Relaxed point defects in In2Ge2O7 (Fd-3m)

Each is one defect in a periodic cell, named by the atoms that it adds and removes. Nearby atoms may have rearranged, and its site needn't be the most stable one. Unless it was free, the lattice is the bulk crystal's, which may come from another functional.

One O vacancy (Ge16In16O55, charge +2), loosely relaxed in r2SCAN+rVV10:
87
Lattice="0 9.7159 0 -9.7159 0 0 0 0 9.7159" pbc="T T T"
In -9.706 0.006 0.004
Ge -2.411 2.427 0.001
Ge -7.286 7.307 0.016
O -1.223 3.658 0.772
O -6.089 8.668 0.845
O -8.433 1.212 1.214
O -1.623 1.217 1.214
O -3.677 3.154 1.202
O -8.492 4.103 1.175
O -6.474 6.069 1.211
O -3.63 6.069 1.212
O -0.766 6.075 1.213
O -3.661 8.981 1.209
O -8.484 8.04 1.255
O -6.099 3.47 1.583
O -1.212 8.493 1.656
Ge -2.41 0.001 2.424
In -9.706 2.421 2.42
Ge -7.288 4.833 2.41
In -2.38 4.892 2.431
Ge -0.009 7.262 2.44
Ge -4.794 2.545 2.544
In -4.839 7.269 2.465
In -7.433 9.614 2.529
O -3.675 1.203 3.147
O -8.493 6.049 3.199
O -6.096 1.581 3.475
O -8.053 3.594 3.596
O -1.203 3.635 3.634
O -6.051 5.557 3.604
O -1.224 6.501 3.642
O -3.191 8.506 3.629
O -1.222 0.774 3.656
O -4.02 3.68 3.68
O -8.981 8.467 3.68
O -6.085 8.461 3.678
O -8.491 1.175 4.104
O -3.662 6.09 4.097
Ge -7.288 2.41 4.836
In -2.381 2.433 4.89
Ge -4.86 4.874 4.874
In 0 4.851 4.852
In -7.305 7.267 4.878
Ge -2.432 7.282 4.859
In -4.837 9.675 4.867
Ge -0.012 9.704 4.884
O -6.05 3.603 5.559
O -1.228 8.502 5.642
O -3.667 8.042 6.046
O -6.476 1.212 6.071
O -3.631 1.213 6.068
O -0.767 1.215 6.073
O -8.492 3.2 6.051
O -3.661 4.099 6.089
O -8.526 6.072 6.072
O -5.687 6.069 6.07
O -1.664 6.073 6.071
O -8.498 8.945 6.097
O -1.223 3.644 6.5
O -6.057 8.533 6.578
Ge -7.288 0.016 7.308
Ge -0.01 2.441 7.262
In -4.839 2.466 7.27
In -7.304 4.879 7.268
Ge -2.431 4.862 7.281
Ge -4.862 7.266 7.264
In -0.004 7.292 7.291
In -2.382 9.713 7.252
O -8.488 1.253 8.04
O -3.665 6.05 8.041
O -1.217 1.656 8.49
O -3.191 3.632 8.505
O -8.981 3.678 8.468
O -6.085 3.679 8.462
O -1.226 5.645 8.5
O -6.054 6.58 8.534
O -8.05 8.548 8.55
O -4.021 8.46 8.453
O -1.204 8.51 8.508
O -6.092 0.842 8.668
O -8.494 6.095 8.945
O -3.667 1.216 8.984
In -7.433 2.528 9.614
Ge -4.79 9.594 9.594
In -4.835 4.869 9.674
Ge -0.012 4.885 9.703
In -2.382 7.255 9.713

One Ge vacancy (Ge15In16O56, charge -4), relaxed in r2SCAN+rVV10:
87
Lattice="0 9.7159 0 -9.7159 0 0 0 0 9.7159" pbc="T T T"
In -9.714 -0.001 0.001
In -7.269 2.446 0.009
Ge -2.431 2.431 0
In -4.857 4.856 0
Ge -0.001 4.857 0.003
Ge -7.284 7.284 0
Ge -4.855 9.714 0
O -1.197 3.623 0.788
O -6.09 8.518 0.785
O -8.497 1.217 1.218
O -5.623 1.219 1.222
O -1.656 1.206 1.206
O -3.68 3.169 1.15
O -8.495 4.09 1.222
O -6.546 6.035 1.151
O -3.655 6.06 1.187
O -0.787 6.09 1.199
O -8.509 8.059 1.206
O -3.623 8.928 1.198
O -6.076 3.639 1.671
O -1.205 8.509 1.658
In -7.267 0.01 2.446
Ge -2.43 0 2.432
In -9.705 2.446 2.447
Ge 0.001 7.284 2.432
Ge -4.828 2.453 2.453
Ge -7.262 4.886 2.453
In -2.572 4.858 2.574
In -4.859 7.141 2.573
O -3.679 1.151 3.169
O -8.565 6.035 3.169
O -1.195 0.786 3.624
O -6.074 1.671 3.641
O -8.045 3.64 3.641
O -3.977 3.582 3.581
O -6.135 5.738 3.582
O -8.927 8.519 3.625
O -1.186 3.655 3.656
O -1.149 6.548 3.683
O -6.059 8.53 3.655
O -3.168 8.566 3.682
O -3.58 6.136 3.977
O -8.493 1.221 4.09
Ge -2.451 7.264 4.83
Ge -9.712 0 4.858
Ge -7.261 2.454 4.886
In -2.573 2.571 4.855
In 0 4.857 4.859
In -7.144 7.144 4.856
In -4.857 9.714 4.859
O -1.218 8.496 5.626
O -6.133 3.582 5.738
O -6.546 1.152 6.036
O -8.563 3.169 6.036
O -3.654 1.186 6.06
O -0.784 1.198 6.09
O -3.578 3.976 6.133
O -8.529 6.061 6.061
O -5.738 6.137 6.131
O -1.671 6.077 6.077
O -3.638 8.046 6.076
O -8.516 8.929 6.091
O -1.148 3.683 6.548
O -6.032 8.567 6.548
In -4.856 2.573 7.141
In -7.14 4.86 7.142
Ge -7.283 0 7.285
Ge -9.715 2.432 7.285
Ge -2.452 4.829 7.263
Ge -4.886 7.263 7.262
In -0.009 7.269 7.27
In -2.444 9.707 7.268
O -3.641 6.074 8.043
O -8.509 1.206 8.059
O -6.09 0.786 8.52
O -1.206 1.657 8.509
O -8.929 3.624 8.521
O -6.06 3.655 8.528
O -1.222 5.625 8.497
O -8.058 8.509 8.509
O -4.089 8.493 8.496
O -1.217 8.499 8.499
O -3.169 3.68 8.564
O -6.037 6.545 8.563
O -3.623 1.195 8.929
O -8.52 6.092 8.932
In -2.447 7.268 9.706

One Ge vacancy (Ge15In16O56, charge -3, atomic moments summing to 0.9 μB), loosely relaxed in r2SCAN+rVV10:
87
Lattice="0 9.7159 0 -9.7159 0 0 0 0 9.7159" pbc="T T T"
In -9.715 -0.001 0
In -7.267 2.448 0.012
Ge -2.429 2.429 0
In -4.856 4.855 0
Ge 0.001 4.857 0.002
Ge -7.286 7.286 0
Ge -4.855 9.714 0
O -1.204 3.632 0.787
O -6.082 8.511 0.784
O -8.497 1.218 1.217
O -5.624 1.221 1.222
O -1.654 1.209 1.209
O -3.669 3.176 1.165
O -8.493 4.09 1.223
O -6.537 6.047 1.165
O -3.652 6.063 1.183
O -0.786 6.082 1.205
O -8.506 8.061 1.209
O -3.631 8.929 1.205
O -6.069 3.646 1.673
O -1.207 8.507 1.655
In -7.266 0.013 2.447
Ge -2.428 0 2.429
In -9.703 2.448 2.448
Ge 0.001 7.287 2.429
Ge -4.838 2.455 2.457
Ge -7.26 4.877 2.457
In -2.54 4.861 2.545
In -4.855 7.174 2.545
O -3.669 1.164 3.175
O -8.552 6.046 3.176
O -1.202 0.786 3.633
O -6.07 1.671 3.646
O -8.045 3.645 3.646
O -3.965 3.586 3.588
O -6.13 5.75 3.591
O -8.928 8.512 3.632
O -1.182 3.652 3.652
O -1.162 6.541 3.671
O -6.063 8.534 3.651
O -3.174 8.553 3.671
O -3.586 6.128 3.971
O -8.492 1.222 4.091
Ge -2.455 7.26 4.838
Ge -9.713 0.001 4.858
Ge -7.258 2.457 4.879
In -2.538 2.537 4.857
In 0.001 4.857 4.86
In -7.182 7.181 4.856
In -4.857 9.715 4.859
O -1.22 8.495 5.625
O -6.127 3.589 5.745
O -6.539 1.165 6.048
O -8.55 3.175 6.047
O -3.651 1.182 6.064
O -0.785 1.205 6.083
O -3.582 3.965 6.126
O -8.533 6.064 6.065
O -5.749 6.132 6.122
O -1.67 6.072 6.071
O -3.644 8.045 6.071
O -8.51 8.93 6.083
O -1.16 3.672 6.542
O -6.044 8.553 6.541
In -4.858 2.543 7.17
In -7.173 4.856 7.171
Ge -7.286 0 7.288
Ge 0.001 2.429 7.287
Ge -2.455 4.838 7.259
Ge -4.876 7.26 7.259
In -0.013 7.267 7.269
In -2.446 9.704 7.268
O -3.647 6.068 8.042
O -8.507 1.207 8.061
O -6.082 0.785 8.514
O -1.209 1.655 8.507
O -8.929 3.632 8.514
O -6.063 3.651 8.532
O -1.223 5.625 8.497
O -6.049 6.537 8.547
O -8.061 8.506 8.507
O -4.089 8.491 8.495
O -1.217 8.498 8.499
O -3.176 3.669 8.551
O -3.631 1.203 8.93
O -8.513 6.083 8.932
In -2.447 7.267 9.704

One In vacancy (Ge16In15O56, charge -3), loosely relaxed in r2SCAN+rVV10:
87
Lattice="0 9.7159 0 -9.7159 0 0 0 0 9.7159" pbc="T T T"
In -2.339 7.378 0.056
O -1.229 3.665 0.753
O -6.051 8.488 0.753
O -8.485 1.23 1.227
O -5.613 1.211 1.203
O -3.665 3.24 1.206
O -8.507 4.102 1.206
O -6.475 6.05 1.207
O -3.613 6.103 1.197
O -0.753 6.054 1.228
O -3.662 8.963 1.228
O -1.773 1.308 1.304
O -8.408 7.942 1.306
O -6.078 3.638 1.669
O -1.306 8.409 1.774
In -0.055 2.343 2.335
In -7.376 9.659 2.337
Ge -2.422 0.001 2.421
Ge -4.869 2.426 2.422
Ge -7.29 4.846 2.423
In -2.411 4.861 2.41
In -4.856 7.304 2.41
Ge 0.001 7.293 2.422
O -3.666 1.209 3.237
O -8.505 6.05 3.238
O -6.078 1.671 3.634
O -8.044 3.637 3.634
O -4.08 3.646 3.642
O -1.197 3.616 3.611
O -6.068 5.634 3.642
O -6.101 8.517 3.612
O -1.229 0.758 3.66
O -1.207 6.477 3.666
O -8.959 8.486 3.66
O -3.239 8.508 3.665
O -8.505 1.21 4.098
O -3.642 6.071 4.079
Ge -7.288 2.425 4.843
Ge -9.714 0.002 4.854
In -2.412 2.414 4.854
In -9.714 4.86 4.856
Ge -4.855 4.859 4.853
In -7.301 7.303 4.857
Ge -2.424 7.292 4.868
In -4.855 9.714 4.857
O -6.067 3.646 5.629
O -1.209 8.511 5.613
O -6.475 1.208 6.045
O -8.505 3.241 6.047
O -3.611 1.199 6.1
O -0.753 1.232 6.051
O -3.643 4.084 6.067
O -8.515 6.103 6.101
O -5.631 6.069 6.068
O -1.669 6.082 6.078
O -3.638 8.045 6.075
O -8.485 8.962 6.051
O -1.206 3.669 6.475
O -6.049 8.507 6.475
Ge -7.291 0.001 7.29
Ge -9.713 2.426 7.29
In -4.856 2.414 7.298
In -7.3 4.859 7.3
Ge -2.424 4.871 7.289
Ge -4.845 7.291 7.288
In -2.333 0.063 7.375
In -9.656 7.378 7.375
O -8.406 1.309 7.938
O -3.636 6.079 8.042
O -1.303 1.777 8.408
O -7.94 8.412 8.408
O -6.05 0.757 8.481
O -6.1 3.614 8.514
O -8.957 3.665 8.483
O -3.238 3.668 8.505
O -1.208 5.618 8.505
O -6.048 6.477 8.506
O -4.097 8.507 8.505
O -1.227 8.488 8.485
O -3.659 1.231 8.956
O -8.484 6.056 8.958
Ge -4.855 0.001 9.711
In -7.372 2.338 9.656
Ge -2.422 2.425 9.714
Ge -9.714 4.86 9.712
In -4.857 4.859 9.713
Ge -7.291 7.294 9.714

One In vacancy (Ge16In15O56, charge -2, atomic moments summing to 0.9 μB), loosely relaxed in r2SCAN+rVV10:
87
Lattice="0 9.7159 0 -9.7159 0 0 0 0 9.7159" pbc="T T T"
In -2.349 7.367 0.037
O -1.228 3.659 0.758
O -6.056 8.488 0.758
O -8.484 1.231 1.227
O -5.608 1.212 1.205
O -3.661 3.231 1.209
O -8.504 4.107 1.207
O -6.485 6.054 1.21
O -3.615 6.1 1.194
O -0.758 6.061 1.227
O -3.655 8.958 1.226
O -1.764 1.291 1.288
O -8.424 7.951 1.288
O -6.073 3.642 1.67
O -1.288 8.428 1.766
In -0.035 2.353 2.35
Ge -2.432 0.003 2.431
Ge -4.869 2.426 2.427
Ge -7.289 4.847 2.428
In -2.416 4.86 2.415
Ge -9.712 7.284 2.431
In -4.856 7.299 2.415
In -7.363 9.68 2.35
O -3.66 1.212 3.231
O -8.503 6.056 3.232
O -6.074 1.668 3.64
O -8.047 3.642 3.641
O -4.081 3.645 3.642
O -1.197 3.618 3.613
O -6.069 5.634 3.642
O -6.097 8.518 3.613
O -1.227 0.763 3.655
O -1.21 6.486 3.659
O -8.953 8.488 3.655
O -3.229 8.504 3.658
O -8.505 1.211 4.103
O -3.642 6.072 4.079
Ge -7.287 2.428 4.843
Ge -9.714 0.002 4.854
In -4.855 -0.001 4.856
In -2.416 2.419 4.854
In -9.714 4.859 4.855
Ge -4.855 4.859 4.853
In -7.296 7.3 4.856
Ge -2.425 7.29 4.869
O -6.068 3.645 5.629
O -1.208 8.509 5.607
O -6.484 1.213 6.052
O -3.615 1.2 6.098
O -0.759 1.23 6.056
O -8.501 3.232 6.054
O -3.643 4.084 6.067
O -8.515 6.1 6.098
O -5.631 6.07 6.068
O -1.666 6.077 6.072
O -3.641 8.049 6.07
O -8.487 8.956 6.057
O -1.209 3.663 6.481
O -6.055 8.504 6.481
In -4.858 2.42 7.295
Ge 0 2.435 7.28
In -7.294 4.857 7.296
Ge -2.424 4.871 7.283
Ge -4.845 7.291 7.283
Ge -7.281 9.715 7.28
In -2.346 0.039 7.362
In -9.678 7.367 7.361
O -8.425 1.29 7.947
O -3.64 6.075 8.041
O -1.287 1.767 8.425
O -7.949 8.428 8.425
O -6.058 0.761 8.483
O -6.097 3.617 8.516
O -8.953 3.658 8.484
O -3.228 3.663 8.501
O -1.21 5.612 8.504
O -6.052 6.487 8.502
O -4.103 8.505 8.503
O -1.227 8.488 8.485
O -3.654 1.23 8.95
O -8.485 6.061 8.951
Ge -4.855 0.001 9.711
In -7.362 2.352 9.676
Ge -2.43 2.433 9.714
Ge -9.714 4.86 9.712
In -4.856 4.859 9.711
Ge -7.283 7.286 9.714

One interstitial O atom (Ge16In16O57, charge -2), loosely relaxed in r2SCAN+rVV10:
89
Lattice="0 9.7159 0 -9.7159 0 0 0 0 9.7159" pbc="T T T"
In -9.663 0.052 0.022
Ge -2.451 2.481 0.021
Ge -7.236 7.264 0.02
In -7.276 2.44 0.055
In -4.774 4.943 0.114
O -1.3 3.776 0.763
O -5.94 8.415 0.762
O -3.338 6.37 0.907
O -0.625 6.219 1.066
O -3.501 9.085 1.07
O -1.602 1.305 1.24
O -8.41 8.116 1.239
O -5.64 1.122 1.258
O -8.488 1.228 1.272
O -3.689 3.043 1.259
O -8.593 4.075 1.258
O -6.677 6.027 1.259
O -1.101 8.615 1.631
O -6.319 3.396 1.79
O -4.622 5.102 2.196
In -2.541 4.945 2.344
In -4.765 7.184 2.336
Ge -2.413 0.022 2.397
In -0.037 2.469 2.435
Ge -9.693 7.302 2.396
In -7.247 9.679 2.437
Ge -4.91 2.383 2.481
Ge -7.331 4.806 2.481
O -3.687 1.122 3.21
O -8.594 6.028 3.21
O -1.301 6.524 3.508
O -3.191 8.416 3.51
O -1.321 3.681 3.605
O -6.033 8.395 3.604
O -1.249 0.777 3.672
O -6.128 1.545 3.7
O -8.171 3.586 3.699
O -8.938 8.466 3.672
O -4.218 3.395 3.891
O -6.324 5.494 3.895
O -8.539 1.174 4.13
O -3.687 6.027 4.25
In -2.483 2.44 4.847
In -0.036 4.849 4.817
In -7.274 7.231 4.845
Ge -2.449 7.265 4.807
In -4.866 9.678 4.818
Ge -7.338 2.377 4.91
Ge -4.909 4.806 4.903
Ge -0.022 9.691 4.866
O -1.239 8.475 5.574
O -6.127 3.586 5.742
O -1.597 6.045 5.979
O -3.67 8.118 5.98
O -6.557 1.175 6.112
O -3.702 1.229 6.058
O -0.801 1.178 6.107
O -8.539 3.158 6.113
O -8.486 6.014 6.056
O -8.536 8.913 6.107
O -3.686 4.075 6.164
O -5.639 6.028 6.165
O -1.25 3.611 6.509
O -6.103 8.465 6.51
In -2.451 0.054 7.232
In -9.66 7.263 7.231
Ge -0.024 2.419 7.31
In -4.865 2.469 7.324
In -7.246 4.85 7.322
Ge -2.412 4.889 7.263
Ge -4.825 7.303 7.264
Ge -7.296 9.691 7.309
O -3.493 6.221 7.91
O -8.539 1.176 8.088
O -1.099 5.652 8.386
O -4.061 8.616 8.387
O -1.082 8.633 8.367
O -6.105 0.775 8.537
O -1.242 1.71 8.525
O -8.94 3.609 8.538
O -8.005 8.473 8.524
O -6.034 3.681 8.608
O -3.193 3.778 8.587
O -5.936 6.523 8.589
O -3.671 1.306 8.888
O -8.408 6.043 8.885
In -2.246 7.464 9.528
Ge -4.827 0.022 9.699
Ge -9.693 4.888 9.699

One interstitial O atom (Ge16In16O57, charge -1, atomic moments summing to 0.9 μB), loosely relaxed in r2SCAN+rVV10:
89
Lattice="0 9.7159 0 -9.7159 0 0 0 0 9.7159" pbc="T T T"
In -9.677 0.038 0.011
In -7.28 2.436 0.049
Ge -2.449 2.46 0.019
In -4.799 4.919 0.024
Ge -7.258 7.267 0.017
O -1.279 3.737 0.766
O -5.978 8.436 0.764
O -3.404 6.3 0.972
O -0.68 6.17 1.113
O -3.549 9.029 1.118
O -5.639 1.143 1.247
O -1.618 1.274 1.234
O -3.676 3.082 1.246
O -8.573 4.075 1.246
O -6.643 6.039 1.243
O -8.441 8.101 1.232
O -8.494 1.222 1.256
O -1.139 8.577 1.631
O -6.244 3.471 1.755
O -4.572 5.159 2.15
Ge -2.415 0.015 2.407
In -0.024 2.444 2.443
In -2.446 4.923 2.366
Ge -9.701 7.3 2.406
In -4.784 7.281 2.356
In -7.272 9.692 2.444
Ge -4.896 2.382 2.467
Ge -7.334 4.819 2.466
O -3.676 1.143 3.208
O -8.572 6.04 3.209
O -1.28 6.521 3.546
O -3.193 8.436 3.548
O -1.285 3.664 3.623
O -6.05 8.43 3.621
O -1.239 0.772 3.665
O -6.113 1.573 3.685
O -8.144 3.601 3.685
O -8.943 8.476 3.664
O -4.185 3.47 3.816
O -6.246 5.524 3.817
O -8.53 1.184 4.119
O -3.672 6.04 4.217
In -2.478 2.437 4.849
In -0.023 4.843 4.842
In -7.276 7.235 4.847
Ge -2.446 7.267 4.83
In -4.872 9.692 4.843
Ge -7.321 2.395 4.892
Ge -4.895 4.82 4.905
Ge -0.017 9.696 4.867
O -1.234 8.48 5.589
O -6.113 3.601 5.714
O -1.611 6.051 6.011
O -3.662 8.103 6.012
O -6.547 1.186 6.102
O -3.685 1.222 6.065
O -0.796 1.189 6.096
O -8.53 3.168 6.102
O -3.676 4.076 6.144
O -8.492 6.03 6.063
O -5.638 6.04 6.143
O -8.525 8.918 6.095
O -1.24 3.618 6.514
O -6.096 8.475 6.513
In -2.439 0.038 7.249
In -9.675 7.276 7.248
In -4.873 2.445 7.31
Ge -0.018 2.418 7.304
In -7.27 4.842 7.309
Ge -2.415 4.878 7.271
Ge -4.836 7.3 7.271
Ge -7.297 9.697 7.303
O -3.54 6.175 7.966
O -8.528 1.187 8.082
O -1.137 5.651 8.425
O -4.062 8.578 8.425
O -1.116 8.598 8.403
O -6.098 0.772 8.526
O -1.237 1.695 8.52
O -8.943 3.616 8.527
O -8.02 8.478 8.518
O -6.053 3.663 8.572
O -3.195 3.74 8.568
O -5.974 6.521 8.568
O -3.665 1.276 8.904
O -8.44 6.05 8.899
In -2.289 7.421 9.569
Ge -4.839 0.015 9.7
Ge -9.7 4.876 9.7

One interstitial Ge atom (Ge17In16O56, charge +4), loosely relaxed in r2SCAN+rVV10:
89
Lattice="0 9.7159 0 -9.7159 0 0 0 0 9.7159" pbc="T T T"
Ge -2.427 2.493 0.098
O -6.012 8.533 0.634
O -1.064 3.64 0.83
O -3.572 8.894 1.014
O -5.701 1.217 1.146
O -8.309 4.097 1.108
O -6.412 6.098 1.145
O -8.539 1.234 1.191
O -1.713 1.204 1.248
O -0.548 6.136 1.166
O -8.394 8.118 1.206
O -3.657 5.86 1.4
O -1.138 8.482 1.602
O -3.456 3.154 1.698
O -5.799 3.74 1.776
In -4.895 7.537 2.206
In -1.795 4.987 2.35
In -7.367 0.013 2.43
Ge -7.271 4.897 2.387
Ge -9.563 7.358 2.424
Ge -2.424 9.59 2.392
Ge -4.901 2.1 2.491
In -0.052 2.312 2.483
Ge -4.398 4.623 2.616
O -3.822 0.837 3.209
O -8.261 6.217 3.173
O -3.121 8.112 3.358
O -5.763 5.512 3.5
O -6.247 1.576 3.606
O -8.047 3.716 3.609
O -6.109 8.484 3.597
O -8.951 8.589 3.633
O -1.358 0.708 3.675
O -1.188 3.567 3.727
O -1.009 6.474 3.68
O -4.307 3.321 3.95
O -8.657 1.288 4.098
O -3.416 5.563 4.09
Ge -7.399 2.46 4.843
Ge -2.408 7.2 4.795
Ge -0.089 0.008 4.861
In -2.424 2.379 4.92
In -7.362 7.403 4.889
In -4.998 9.704 4.922
In -0.043 4.797 4.996
Ge -4.885 4.797 5.152
O -1.286 8.473 5.583
O -6.237 3.699 5.707
O -3.753 7.997 5.82
O -6.618 1.257 6.047
O -8.642 3.199 6.034
O -5.674 6.163 6.008
O -3.724 1.222 6.072
O -0.863 1.202 6.095
O -1.713 6.047 6.09
O -8.531 6.106 6.056
O -8.582 8.976 6.059
O -3.807 4.076 6.416
O -6.146 8.557 6.465
O -1.346 3.624 6.584
In -2.427 0.049 7.241
Ge -4.859 7.407 7.19
Ge -7.374 0.033 7.26
In -4.985 2.372 7.316
Ge -0.093 2.428 7.298
In -7.37 4.858 7.277
In -0.024 7.332 7.252
Ge -2.432 4.896 7.409
O -8.589 1.224 8.043
O -3.587 6.268 8.092
O -4.094 8.734 8.257
O -8.966 3.649 8.443
O -6.05 6.621 8.404
O -6.149 0.816 8.457
O -1.299 1.709 8.538
O -6.123 3.68 8.521
O -1.165 5.683 8.539
O -8.095 8.522 8.471
O -1.223 8.55 8.453
O -3.157 3.901 8.856
O -8.42 6.075 8.894
O -3.762 1.448 9.022
In -4.904 5.091 9.437
Ge -4.859 0.068 9.593
In -7.368 2.396 9.613
Ge -7.268 7.338 9.647
In -0.028 0.035 9.679
Ge -9.59 4.862 9.661
In -2.341 7.306 9.695

One interstitial Ge atom (Ge17In16O56, charge +2), loosely relaxed in r2SCAN+rVV10:
89
Lattice="0 9.7159 0 -9.7159 0 0 0 0 9.7159" pbc="T T T"
In -7.362 2.39 0.005
Ge -0.06 4.798 0
Ge -7.348 7.226 0.009
In -2.468 7.212 0.005
Ge -4.933 9.641 0.027
O -1.365 3.496 0.288
O -6.139 8.435 0.785
O -1.844 1.119 0.941
O -3.738 3.014 0.944
O -8.572 1.189 1.243
O -6.564 6.026 1.212
O -3.669 6.002 1.243
O -8.548 8.01 1.213
O -5.676 1.133 1.279
O -8.645 4.035 1.327
O -0.823 5.929 1.327
O -3.725 8.897 1.279
O -6.154 3.6 1.611
O -1.259 8.419 1.611
Ge -2.176 2.679 1.94
Ge -4.947 2.444 2.396
Ge -7.308 4.864 2.44
Ge -9.71 7.266 2.441
In -4.94 7.257 2.388
In -7.317 9.634 2.388
Ge -2.414 9.626 2.396
In -9.396 2.491 2.756
In -2.367 5.178 2.755
O -3.376 1.482 2.967
O -8.536 6.038 3.254
O -1.054 0.73 3.425
O -4.126 3.803 3.426
O -6.088 5.659 3.643
O -8.914 8.486 3.644
O -6.071 8.503 3.648
O -7.866 3.642 3.724
O -1.216 6.708 3.723
O -5.862 1.637 3.759
O -3.222 8.712 3.759
O -1.035 3.825 3.883
O -8.302 1.171 4.086
O -3.687 6.272 4.086
Ge -9.674 0.032 4.808
Ge -4.826 4.901 4.809
Ge -7.131 2.423 4.916
In -7.273 7.301 4.87
Ge -2.435 7.443 4.916
In -4.893 9.681 4.925
In -2.303 2.557 5.016
In -9.617 4.959 5.047
O -5.864 3.58 5.657
O -1.278 8.71 5.657
O -0.581 1.472 5.783
O -3.387 4.278 5.784
O -3.611 1.248 5.992
O -6.503 1.166 6.135
O -8.325 3.252 6.136
O -5.62 6.034 6.078
O -1.607 6.25 6.136
O -3.692 8.071 6.135
O -8.541 8.955 6.079
O -8.424 6.15 6.186
O -6.114 8.461 6.546
O -1.091 3.768 6.637
Ge -9.632 2.444 7.233
Ge -2.415 4.942 7.234
In -4.979 2.308 7.261
Ge -4.914 7.237 7.318
In -2.55 9.595 7.26
Ge -7.338 9.66 7.318
In -7.249 4.85 7.353
In -0.009 7.325 7.353
O -8.556 1.166 8.059
O -3.692 6.019 8.06
O -1.292 1.503 8.162
O -3.357 3.567 8.163
O -8.909 3.591 8.549
O -6.089 3.578 8.537
O -1.267 5.666 8.548
O -6.129 6.458 8.513
O -8.117 8.446 8.514
O -1.28 8.486 8.537
O -6.177 0.698 8.576
O -4.161 8.398 8.576
O -3.767 1.092 8.761
O -8.557 6.017 9.005
Ge -2.519 2.34 9.174
In -4.885 4.835 9.704
In -0.023 9.69 9.705

One interstitial Ge atom (Ge17In16O56, charge +3, atomic moments summing to 0.9 μB), loosely relaxed in r2SCAN+rVV10:
89
Lattice="0 9.7159 0 -9.7159 0 0 0 0 9.7159" pbc="T T T"
Ge -2.435 2.456 0.087
O -6.03 8.538 0.647
O -1.072 3.618 0.833
O -3.599 8.97 1.044
O -5.734 1.218 1.137
O -8.283 4.076 1.109
O -8.538 1.229 1.19
O -1.662 1.153 1.214
O -6.434 6.102 1.156
O -3.654 6.071 1.204
O -0.492 6.085 1.212
O -8.412 8.114 1.214
O -3.497 2.967 1.576
O -1.165 8.435 1.607
O -5.761 3.754 1.782
In -4.885 7.542 2.205
In -1.859 5.014 2.311
In -7.369 0.009 2.426
Ge -7.239 4.893 2.393
Ge -9.574 7.335 2.439
Ge -2.422 9.589 2.397
Ge -4.894 2.093 2.47
In -0.049 2.332 2.468
Ge -4.31 4.625 2.606
O -3.819 0.842 3.231
O -8.251 6.204 3.199
O -3.132 8.137 3.388
O -5.724 5.504 3.495
O -6.236 1.58 3.602
O -8.031 3.711 3.604
O -6.113 8.483 3.6
O -8.957 8.582 3.634
O -1.346 0.722 3.661
O -1.187 3.584 3.711
O -1.036 6.467 3.687
O -4.256 3.332 3.943
O -8.65 1.286 4.091
O -3.456 5.697 4.307
Ge -7.392 2.459 4.837
Ge -2.425 7.201 4.833
Ge -0.091 0.011 4.856
In -2.424 2.388 4.907
In -7.362 7.397 4.892
In -4.985 9.699 4.914
In -0.043 4.815 4.971
Ge -4.875 4.819 5.164
O -1.293 8.492 5.582
O -6.222 3.693 5.697
O -3.748 8.045 5.869
O -6.621 1.252 6.042
O -8.636 3.204 6.028
O -5.718 6.155 6.033
O -3.721 1.224 6.063
O -0.859 1.21 6.084
O -8.53 6.103 6.06
O -1.651 6.08 6.144
O -8.587 8.972 6.059
O -3.806 4.053 6.423
O -6.15 8.559 6.47
O -1.336 3.633 6.572
In -2.445 0.049 7.238
Ge -4.873 7.399 7.197
Ge -7.382 0.03 7.259
In -4.981 2.376 7.305
Ge -0.091 2.431 7.289
In -7.367 4.857 7.275
In -0.034 7.312 7.265
Ge -2.423 4.891 7.411
O -8.591 1.222 8.04
O -3.605 6.239 8.022
O -4.095 8.686 8.308
O -6.15 0.812 8.447
O -8.967 3.646 8.443
O -6.048 6.626 8.429
O -1.299 1.706 8.517
O -6.12 3.68 8.518
O -8.103 8.518 8.476
O -1.233 8.553 8.452
O -1.179 5.68 8.581
O -3.15 3.887 8.849
O -8.422 6.064 8.894
O -3.751 1.407 8.961
In -4.891 5.091 9.436
Ge -4.873 0.073 9.6
In -7.365 2.395 9.616
In -0.038 0.024 9.695
Ge -9.59 4.847 9.68
Ge -7.278 7.33 9.662
In -2.41 7.337 9.666
